Relaxed structures from a DFT study of an O vacancy holding one H in amorphous InGaZnO4

They can include metastable forms and reference structures, such as a clean host or a free molecule. Learned potentials proposed many of the starting structures, and made any amorphous part.

A periodic cell (Ga24HIn24O95Zn24, charge +1), relaxed in HSE06:
168
Lattice="12.8387 0 0 0 12.8387 0 0 0 12.8387" pbc="T T T"
O 3.815 3.482 0.054
O 2.418 6.085 0.135
O 12.635 9.345 0.204
In 12.754 12.609 0.179
In 6.649 12.182 0.265
O 6.828 3.919 0.446
O 9.819 6.587 0.462
O 7.057 10.006 0.501
O 5.369 1.057 0.582
Zn 11.392 2.822 0.574
O 9.904 9.751 0.577
Zn 3.051 10.504 0.554
In 1.595 2.232 0.711
In 0.857 7.649 0.669
In 8.492 8.232 0.664
Ga 5.425 2.869 0.886
Zn 9.453 11.629 0.867
O 4.919 6.275 0.995
O 2.78 8.526 1.057
O 4.821 11.256 1.381
O 1.562 11.688 1.352
Zn 8.499 3.654 1.464
Ga 3.416 5.067 1.466
O 11.266 11.956 1.547
O 12.567 1.596 1.582
Zn 11.618 10.011 1.734
Zn 4.187 0.096 1.866
O 7.971 12.361 1.899
O 1.944 3.899 2.046
Zn 10.894 6.015 1.982
O 10.459 4.04 2.053
O 12.778 6.628 2.273
O 2.722 1.159 2.399
O 4.704 3.629 2.475
In 6.188 9.944 2.471
O 7.625 8.278 2.567
O 7.462 2.351 2.733
Zn 6.074 6.775 2.705
O 7.584 5.327 2.825
Ga 3.088 8.067 2.893
Zn 11.707 0.447 2.977
O 2.9 6.214 3.007
Ga 1.762 12.423 3.026
Ga 8.264 0.771 3.215
O 4.872 8.43 3.161
In 0.839 5.16 3.533
O 11.345 9.354 3.533
O 10.087 1.407 3.61
In 3.061 2.809 3.607
O 10.098 6.756 3.58
Zn 9.335 8.512 3.642
O 1.69 8.978 3.584
Ga 10.628 3.211 3.687
In 6.384 3.865 3.724
Zn 12.786 8.076 3.812
O 0.378 0.019 4.091
O 3.126 11.769 4.074
Ga 8.767 5.734 4.188
O 12.324 3.628 4.267
O 5.402 5.737 4.372
O 6.082 10.534 4.436
O 9.276 3.999 4.701
O 2.367 4.337 4.794
O 8.147 12.689 4.795
O 4.313 1.888 4.947
Ga 3.593 5.761 4.921
Zn 2.239 10.218 4.95
O 0.143 6.574 4.986
Zn 5.057 8.973 5.175
O 9.006 9.558 5.173
Zn 4.119 12.805 5.385
O 3.457 7.504 5.491
In 10.964 10.138 5.493
Zn 9.75 0.664 5.687
Ga 7.062 11.448 5.671
O 6.713 3.723 5.77
O 8.185 6.38 5.812
O 11.024 12.146 5.767
O 0.611 10.383 6.025
Ga 8.499 3.321 6.248
In 0.18 12.438 6.193
In 12.515 3.248 6.298
In 6.161 6.051 6.425
O 3.718 10.057 6.409
O 5.807 12.716 6.439
O 10.611 2.504 6.468
In 4.8 2.986 6.611
O 6.159 8.145 6.565
Zn 8.122 8.661 6.594
O 4.224 4.996 6.677
Ga 12.818 6.438 6.753
O 0.511 1.515 6.919
O 2.55 12.67 6.856
O 8.421 1.554 6.969
O 0.762 4.755 7.147
O 11.383 9.069 7.188
O 7.414 10.555 7.282
Zn 9.356 6.066 7.376
In 3.021 8.21 7.363
Ga 6.832 0.869 7.611
O 11.266 5.875 7.632
O 0.926 7.745 7.662
O 8.697 4.246 7.841
Ga 0.185 9.772 7.85
Ga 3.105 11.179 7.758
Ga 2.02 1.271 7.905
O 3.123 2.683 7.852
O 6.006 2.419 8.179
In 2.513 4.628 8.228
Zn 6.136 9.422 8.168
O 8.885 7.744 8.267
O 12.602 11.591 8.273
In 10.005 2.265 8.452
O 6.195 5.969 8.591
O 2.072 9.872 8.551
O 3.059 6.531 8.719
Zn 10.497 8.8 8.898
O 4.554 8.656 8.97
O 11.892 3.167 9.121
O 7.12 0.051 9.214
Ga 11.765 5.011 9.187
In 7.031 3.956 9.259
O 3.781 11.983 9.282
Ga 4.749 6.803 9.393
O 10.344 0.489 9.484
Ga 0.915 7.599 9.596
Ga 11.403 11.836 9.603
O 1.503 0.903 9.674
O 0.531 5.791 9.683
O 12.494 8.979 9.673
O 10.01 10.564 9.8
O 7.149 9.345 10.044
In 8.09 11.281 10.021
Zn 5.408 12.691 9.99
O 8.703 2.674 10.055
In 8.11 7.396 10.169
O 2.378 3.842 10.3
Zn 3.306 9.531 10.359
In 0.129 2.175 10.631
O 10.616 5.286 10.58
Ga 2.636 12.653 10.643
O 5.527 3.841 10.701
O 7.822 5.383 10.739
O 10.028 8.075 10.907
Ga 3.909 3.177 11.043
O 1.922 8.214 11.016
O 4.075 1.14 11.107
O 4.6 6.477 11.163
Zn 9.227 4.156 11.312
Zn 0.672 9.905 11.291
O 6.084 11.397 11.272
O 12.122 11.38 11.307
In 9.547 1.219 11.367
O 2.379 11.068 11.511
In 1.22 5.15 11.572
Ga 6.21 9.449 11.731
Zn 10.829 9.787 11.671
Ga 10.848 6.669 11.777
O 11.6 1.216 11.86
H 4.468 1.045 12.026
O 4.437 9.118 11.986
O 8.596 12.335 11.966
In 6.182 5.496 12.114
O 7.075 7.624 12.075
O 12.593 6.535 12.184
O 0.206 3.502 12.274
Ga 3.815 7.434 12.594
O 9.525 2.866 12.723

A periodic cell (Ga24HIn24O95Zn24, charge +1), relaxed in r2SCAN:
168
Lattice="12.8387 0 0 0 12.8387 0 0 0 12.8387" pbc="T T T"
O 9.414 2.936 0.067
O 2.451 6.071 0.102
O 12.598 9.284 0.129
In 12.523 12.516 0.292
O 6.599 3.758 0.395
In 6.518 12.204 0.371
O 9.822 6.512 0.464
O 9.907 9.673 0.548
O 7.104 9.992 0.539
Zn 3.065 10.587 0.508
Zn 11.399 2.674 0.665
In 0.833 7.586 0.662
In 8.48 8.152 0.685
In 1.699 2.451 0.814
Ga 5.17 2.747 0.876
O 2.735 8.577 0.97
Zn 9.309 11.48 0.958
O 4.971 6.237 1.058
O 5.426 0.982 1.155
O 1.492 11.754 1.27
O 0.003 1.439 1.429
O 4.766 11.169 1.429
Zn 8.236 3.586 1.482
Ga 3.417 5.274 1.599
Zn 11.572 9.868 1.701
O 11.134 11.844 1.728
Zn 10.963 5.937 1.947
O 7.881 12.222 2.049
O 10.915 3.958 2.081
O 1.882 4.085 2.106
O 2.711 1.281 2.345
O 12.793 6.687 2.332
Zn 4.262 12.784 2.332
O 4.557 3.717 2.422
In 6.26 9.94 2.489
O 7.638 8.186 2.61
Zn 6.086 6.758 2.671
O 7.612 5.161 2.762
Ga 3.125 8.202 2.803
O 7.477 2.331 2.858
Ga 1.657 12.615 2.886
O 2.874 6.37 3.054
O 4.902 8.454 3.152
Ga 8.243 0.729 3.258
Zn 11.451 12.769 3.427
O 10.105 6.639 3.531
O 1.738 9.129 3.519
O 11.361 9.3 3.519
O 10.088 1.352 3.575
In 2.991 2.879 3.652
Ga 10.73 3.118 3.705
In 6.261 3.803 3.714
In 0.722 5.173 3.651
Zn 9.37 8.386 3.686
Zn 0.061 8.146 3.8
O 3.154 11.995 3.928
O 0.401 0.067 4.125
Ga 8.777 5.609 4.147
O 5.412 5.743 4.333
O 6.064 10.577 4.442
O 12.357 3.571 4.466
O 9.364 3.924 4.721
O 2.37 4.435 4.833
O 4.419 1.989 4.859
Ga 3.599 5.85 4.892
Zn 2.252 10.367 4.875
O 8.14 12.694 4.872
O 0.126 6.676 5.024
Zn 5.075 8.989 5.157
O 9.071 9.495 5.172
Zn 4.099 0.082 5.384
O 11.034 12.13 5.42
O 3.504 7.577 5.48
In 11.04 10.045 5.507
Ga 7.013 11.482 5.704
Zn 9.704 0.628 5.779
O 6.726 3.764 5.768
O 8.207 6.332 5.754
O 0.581 10.374 5.974
In 0.151 12.429 6.226
Ga 8.495 3.288 6.251
O 3.699 10.138 6.279
In 6.193 6.091 6.403
O 10.533 2.335 6.549
In 12.389 3.246 6.54
O 6.202 8.191 6.549
O 5.719 12.72 6.464
In 4.822 3.064 6.596
Zn 8.145 8.698 6.609
O 4.239 5.09 6.687
Ga 12.755 6.505 6.787
O 2.591 12.715 6.853
O 0.462 1.479 6.999
O 8.309 1.538 7.019
O 0.722 4.82 7.164
O 11.41 8.948 7.212
In 3.024 8.281 7.319
O 7.459 10.597 7.279
Zn 9.304 6.049 7.365
Ga 6.716 0.875 7.663
O 3.063 2.738 7.667
O 11.21 5.909 7.654
O 0.943 7.78 7.658
Ga 3.201 11.209 7.696
Ga 2.025 1.308 7.912
O 8.673 4.214 7.864
Ga 0.193 9.738 7.875
O 5.925 2.451 8.226
In 2.526 4.69 8.166
Zn 6.207 9.482 8.211
O 12.391 11.511 8.17
O 8.86 7.738 8.258
O 2.082 9.942 8.486
In 9.833 2.176 8.553
O 6.209 6.015 8.595
O 2.994 6.625 8.751
O 4.582 8.696 8.888
Zn 10.504 8.761 8.917
O 11.775 3.209 8.978
O 7.051 0.05 9.233
Ga 11.71 5.044 9.208
In 6.978 3.992 9.308
O 3.951 11.706 9.303
H 12.126 0.665 9.414
Ga 4.743 6.85 9.355
O 9.836 0.286 9.594
Ga 1.074 7.572 9.59
Ga 11.35 11.955 9.639
O 1.658 0.93 9.692
O 0.485 5.818 9.724
O 12.643 8.975 9.728
O 10.085 10.496 9.868
O 7.2 9.409 10.052
In 8.19 11.388 10.058
O 8.614 2.721 10.184
O 2.497 3.901 10.167
In 8.083 7.401 10.179
Zn 3.432 9.756 10.249
Zn 5.444 12.804 10.165
In 12.727 1.969 10.464
Ga 2.808 12.625 10.531
O 5.428 3.886 10.705
O 10.611 5.172 10.654
O 7.764 5.392 10.812
Ga 3.902 2.949 10.904
O 10.099 7.977 10.855
O 4.088 1.077 10.963
O 4.592 6.567 11.131
O 2.064 8.2 11.057
Zn 0.695 9.966 11.273
O 6.105 11.423 11.344
O 12.114 11.438 11.347
In 9.34 1.264 11.539
Zn 9.146 4.202 11.459
In 1.303 5.03 11.514
O 2.336 11.142 11.49
Zn 10.84 9.725 11.639
Ga 6.244 9.492 11.748
Ga 10.885 6.593 11.794
O 4.435 9.245 11.899
O 11.396 1.261 12.01
O 0.467 3.199 12.068
O 7.053 7.649 12.072
O 8.528 12.325 12.128
In 6.063 5.484 12.159
O 12.596 6.29 12.311
Ga 3.554 7.607 12.277
O 3.554 3.126 12.782

A periodic cell (Ga24HIn24O95Zn24, charge +1), relaxed in HSE06:
168
Lattice="12.8387 0 0 0 12.8387 0 0 0 12.8387" pbc="T T T"
O 9.411 2.95 0.04
O 2.459 6.07 0.082
O 12.607 9.262 0.139
In 12.521 12.533 0.299
O 6.596 3.765 0.4
In 6.52 12.205 0.39
O 9.849 6.554 0.471
Zn 3.053 10.592 0.509
O 9.901 9.691 0.554
O 7.093 10.007 0.555
Zn 11.375 2.666 0.682
In 0.832 7.566 0.668
In 8.49 8.17 0.689
In 1.701 2.47 0.812
Ga 5.176 2.744 0.876
O 2.727 8.565 0.958
Zn 9.316 11.504 0.955
O 4.984 6.21 1.052
O 5.428 0.981 1.151
O 1.481 11.778 1.274
O 0.011 1.459 1.411
O 4.758 11.17 1.431
Zn 8.238 3.579 1.475
Ga 3.421 5.282 1.59
Zn 11.572 9.876 1.702
O 11.145 11.851 1.726
Zn 10.948 5.928 1.964
O 7.895 12.257 2.037
O 10.865 3.944 2.097
O 1.898 4.094 2.098
O 2.699 1.298 2.346
O 12.8 6.662 2.333
Zn 4.249 12.789 2.323
O 4.57 3.708 2.425
In 6.236 9.922 2.482
O 7.64 8.189 2.595
Zn 6.091 6.748 2.666
O 7.619 5.161 2.781
Ga 3.126 8.196 2.789
O 7.481 2.338 2.864
Ga 1.649 12.638 2.889
O 2.886 6.37 3.044
O 4.897 8.445 3.145
Ga 8.242 0.738 3.265
Zn 11.446 12.766 3.436
O 1.75 9.115 3.524
O 11.379 9.292 3.525
O 10.086 1.351 3.592
In 3.008 2.889 3.641
O 10.099 6.624 3.551
Ga 10.718 3.118 3.727
In 6.27 3.812 3.705
In 0.728 5.165 3.652
Zn 9.366 8.371 3.685
Zn 0.072 8.127 3.806
O 3.142 12.011 3.925
O 0.394 0.066 4.131
Ga 8.778 5.594 4.17
O 5.411 5.739 4.332
O 6.069 10.562 4.424
O 12.349 3.581 4.467
O 9.359 3.911 4.75
O 2.37 4.436 4.807
O 4.386 1.992 4.875
Ga 3.601 5.848 4.884
Zn 2.244 10.374 4.871
O 8.133 12.693 4.867
O 0.137 6.654 5.03
Zn 5.072 8.981 5.162
O 9.093 9.466 5.178
Zn 4.077 0.095 5.4
O 11.031 12.115 5.424
O 3.505 7.564 5.493
In 11.039 10.039 5.501
O 6.708 3.746 5.75
Ga 6.995 11.484 5.688
Zn 9.702 0.624 5.779
O 8.194 6.302 5.771
O 0.582 10.396 5.984
In 0.13 12.431 6.232
Ga 8.462 3.292 6.262
O 3.689 10.126 6.282
In 6.177 6.085 6.396
O 5.73 12.735 6.448
In 12.4 3.224 6.528
O 6.199 8.169 6.546
O 10.56 2.316 6.572
In 4.819 3.058 6.596
Zn 8.132 8.701 6.608
O 4.229 5.069 6.663
Ga 12.77 6.473 6.79
O 2.608 12.711 6.874
O 0.486 1.473 6.98
O 8.32 1.542 7.016
O 0.72 4.788 7.178
O 11.405 8.989 7.221
O 7.433 10.579 7.242
In 3.012 8.27 7.319
Zn 9.302 6.05 7.384
Ga 6.73 0.872 7.655
O 3.073 2.733 7.678
O 11.218 5.907 7.657
O 0.933 7.768 7.657
Ga 3.189 11.191 7.697
Ga 2.034 1.305 7.916
O 8.665 4.209 7.866
Ga 0.185 9.755 7.879
O 5.945 2.452 8.204
In 2.537 4.68 8.157
Zn 6.207 9.472 8.217
O 12.385 11.526 8.184
O 8.85 7.738 8.282
O 2.073 9.925 8.475
In 9.838 2.184 8.551
O 6.168 5.966 8.565
O 3 6.609 8.726
O 4.576 8.68 8.876
Zn 10.488 8.792 8.915
O 11.765 3.211 9.012
O 7.043 0.013 9.209
Ga 11.714 5.045 9.211
In 6.969 3.995 9.303
Ga 4.738 6.837 9.341
O 3.939 11.681 9.306
H 12.149 0.67 9.415
O 9.85 0.314 9.605
Ga 1.055 7.581 9.582
O 1.662 0.936 9.692
O 0.482 5.826 9.729
O 12.643 8.989 9.73
Ga 11.343 11.963 9.654
O 10.065 10.521 9.884
O 7.201 9.423 10.063
In 8.181 11.405 10.105
O 8.611 2.725 10.17
O 2.537 3.931 10.162
In 8.109 7.429 10.212
Zn 3.432 9.748 10.243
Zn 5.44 12.777 10.158
In 12.721 1.968 10.471
Ga 2.805 12.625 10.524
O 10.605 5.207 10.647
O 5.445 3.868 10.715
O 7.747 5.418 10.799
O 4.089 1.074 10.936
Ga 3.91 2.944 10.904
O 10.112 7.993 10.867
O 2.075 8.199 11.028
O 4.613 6.579 11.123
Zn 0.692 9.971 11.283
Zn 9.143 4.214 11.421
O 6.127 11.434 11.364
O 12.107 11.446 11.366
In 9.349 1.284 11.529
In 1.317 5.03 11.496
O 2.33 11.15 11.491
Zn 10.841 9.738 11.649
Ga 10.902 6.607 11.8
Ga 6.246 9.497 11.759
O 4.44 9.242 11.893
O 11.396 1.269 12.017
O 0.515 3.193 12.039
In 6.057 5.471 12.147
O 7.077 7.673 12.082
O 8.529 12.36 12.128
Ga 3.542 7.611 12.248
O 12.613 6.286 12.302
O 3.562 3.103 12.78
